Relaxed crystal structures

Sc2Be3Zn (P63/mmc), relaxed in r2SCAN:
{"group": "P6_3/mmc", "cell": {"a": 4.914, "c": 7.908}, "sites": [["Sc", "4f", "1/3", "2/3", 0.0638], ["Zn", "2a", 0, 0, 0], ["Be", "6h", 0.8267, 0.6534, 0.25]]}

Sc3ZnB4 (P-6m2), relaxed in r2SCAN:
{"group": "P-6m2", "cell": {"a": 3.152, "c": 11.627}, "sites": [["Sc", "1a", 0, 0, 0], ["Sc", "2g", 0, 0, 0.2997], ["B", "2h", "1/3", "2/3", 0.1525], ["B", "2i", "2/3", "1/3", 0.1526], ["Zn", "1d", "1/3", "2/3", 0.5]]}

Sc6MgZnN2 (Fm-3m), relaxed in r2SCAN:
{"group": "Fm-3m", "cell": {"a": 8.903}, "sites": [["Sc", "24d", 0, 0.25, 0.25], ["Zn", "4a", 0, 0, 0], ["Mg", "4b", 0.5, 0.5, 0.5], ["N", "8c", 0.25, 0.25, 0.25]]}

Sc6CdZnN2 (Fm-3m), relaxed in r2SCAN:
{"group": "Fm-3m", "cell": {"a": 8.844}, "sites": [["Sc", "24d", 0, 0.25, 0.25], ["Zn", "4a", 0, 0, 0], ["Cd", "4b", 0.5, 0.5, 0.5], ["N", "8c", 0.25, 0.25, 0.25]]}

Sc2ZnSi2 (P4/mbm), relaxed in r2SCAN:
{"group": "P4/mbm", "cell": {"a": 6.533, "c": 4.024}, "sites": [["Sc", "4h", 0.1745, 0.6745, 0.5], ["Zn", "2a", 0, 0, 0], ["Si", "4g", 0.3742, 0.8742, 0]]}

Sc3ZnB4 (Pmmm), relaxed in r2SCAN:
{"group": "Pmmm", "cell": {"a": 3.145, "b": 3.531, "c": 8.731}, "sites": [["Sc", "1a", 0, 0, 0], ["Sc", "2s", 0.5, 0, 0.3105], ["B", "2t", 0.5, 0.5, 0.1054], ["B", "2r", 0, 0.5, 0.2006], ["Zn", "1g", 0, 0.5, 0.5]]}

Sc6BeZnN2 (Fm-3m), relaxed in r2SCAN:
{"group": "Fm-3m", "cell": {"a": 8.74}, "sites": [["Sc", "24d", 0, 0.25, 0.25], ["Zn", "4a", 0, 0, 0], ["Be", "4b", 0.5, 0.5, 0.5], ["N", "8c", 0.25, 0.25, 0.25]]}

Sc2TiZnN (P4/mmm), relaxed in r2SCAN:
{"group": "P4/mmm", "cell": {"a": 4.355, "c": 4.138}, "sites": [["Sc", "2e", 0, 0.5, 0.5], ["Ti", "1c", 0.5, 0.5, 0], ["Zn", "1a", 0, 0, 0], ["N", "1d", 0.5, 0.5, 0.5]]}

LiScSi (P-62m), relaxed in r2SCAN:
{"group": "P-62m", "cell": {"a": 6.617, "c": 4.056}, "sites": [["Sc", "3g", 0.5645, 0, 0.5], ["Li", "3f", 0.233, 0, 0], ["Si", "2c", "1/3", "2/3", 0], ["Si", "1b", 0, 0, 0.5]]}

CaSc2ZnN (P4/mmm), relaxed in r2SCAN:
{"group": "P4/mmm", "cell": {"a": 4.394, "c": 4.851}, "sites": [["Sc", "2e", 0, 0.5, 0.5], ["Ca", "1c", 0.5, 0.5, 0], ["Zn", "1a", 0, 0, 0], ["N", "1d", 0.5, 0.5, 0.5]]}

Sc6ZnAlN2 (Fm-3m), relaxed in r2SCAN:
{"group": "Fm-3m", "cell": {"a": 8.789}, "sites": [["Sc", "24d", 0, 0.25, 0.25], ["Zn", "4a", 0, 0, 0], ["Al", "4b", 0.5, 0.5, 0.5], ["N", "8c", 0.25, 0.25, 0.25]]}

Sc2ZnAl3 (P63/mmc), relaxed in r2SCAN:
{"group": "P6_3/mmc", "cell": {"a": 5.351, "c": 8.512}, "sites": [["Sc", "4f", "1/3", "2/3", 0.0691], ["Zn", "2a", 0, 0, 0], ["Al", "6h", 0.8297, 0.6594, 0.25]]}
